Relaxed structures from a DFT study of the gas-phase oxidative addition RhH(CO)3 + SiH4 → RhH2(SiH3)(CO)3

They can include metastable forms and fragments. Learned potentials proposed many of the starting structures.

A free molecule (3 C, 5 H, 3 O, 1 Rh and 1 Si atoms, singlet), relaxed in ωB97X-D3(BJ):
13
pbc="F F F"
Rh -0.311 -0.438 -0.206
C 1.346 -0.746 -1.238
O 2.301 -0.828 -1.844
C -1.561 -1.809 -0.966
O -2.339 -2.501 -1.41
C 0.213 -1.24 1.523
O 0.494 -1.615 2.555
H -0.773 0.565 -1.338
H -1.541 0.23 0.53
Si 0.397 1.717 0.471
H 1.633 2.132 -0.254
H -0.602 2.794 0.255
H 0.741 1.74 1.922
